Relaxed crystal structures

DyPtGe (Pnma), relaxed in r2SCAN:
{"group": "Pnma", "cell": {"a": 7.017, "b": 4.349, "c": 7.57}, "sites": [["Dy", "4c", -0.0034, 0.25, 0.2047], ["Pt", "4c", 0.2049, 0.25, 0.5837], ["Ge", "4c", 0.3102, 0.25, 0.9111]]}
